Relaxed structures from a DFT study of gaseous Sn(SiCl3)Cl3; name: trichloro(trichlorosilyl)tin

They can include metastable forms and fragments. An ion may have rearranged or come apart. Learned potentials proposed many of the starting structures.

The cation of Sn(SiCl3)Cl3 (6 Cl, 1 Si and 1 Sn atoms, charge +1, doublet), relaxed in ωB97X-D3(BJ):
8
pbc="F F F"
Sn 0.46 0.957 0.842
Cl -1.532 -2.119 0.375
Si -0.491 -1.017 -0.896
Cl 1.224 -1.762 -1.539
Cl -1.517 0.103 -2.164
Cl -1.458 1.861 1.6
Cl 1.631 -0.264 2.328
Cl 1.682 2.241 -0.546

The anion of Sn(SiCl3)Cl3 (6 Cl, 1 Si and 1 Sn atoms, charge -1, doublet), relaxed in ωB97X-D3(BJ):
8
pbc="F F F"
Sn 0.934 0.296 0.924
Cl -2.23 -1.815 0.304
Si -0.881 -0.694 -0.813
Cl 0.112 -2.094 -1.988
Cl -2.064 0.363 -2.158
Cl -0.576 1.916 1.807
Cl 2.652 0.454 2.673
Cl 2.053 1.574 -0.749

The neutral form of Sn(SiCl3)Cl2 (5 Cl, 1 Si and 1 Sn atoms, doublet), relaxed in ωB97X-D3(BJ):
7
pbc="F F F"
Sn -0.454 0.782 1.352
Cl 1.494 1.308 -1.809
Si 0.11 0.036 -1.049
Cl -1.584 0.121 -2.162
Cl 0.836 -1.853 -1.039
Cl -1.912 -0.845 2.151
Cl 1.51 0.45 2.556

The cation of Sn(SiCl3)Cl2 (5 Cl, 1 Si and 1 Sn atoms, charge +1, singlet), relaxed in ωB97X-D3(BJ):
7
pbc="F F F"
Sn -0.092 -0.162 1.292
Cl 1.432 1.633 -1.468
Si 0.088 0.182 -1.275
Cl -1.763 0.67 -1.81
Cl 0.694 -1.61 -1.898
Cl -1.787 -1.19 2.344
Cl 1.429 0.477 2.815

The anion of Sn(SiCl3)Cl2 (5 Cl, 1 Si and 1 Sn atoms, charge -1, singlet), relaxed in ωB97X-D3(BJ):
7
pbc="F F F"
Sn -0.533 1.044 1.542
Cl 1.498 1.26 -1.822
Si 0.053 0.101 -0.846
Cl -1.579 0.186 -2.155
Cl 0.752 -1.838 -1.035
Cl -1.821 -0.988 1.971
Cl 1.629 0.234 2.345
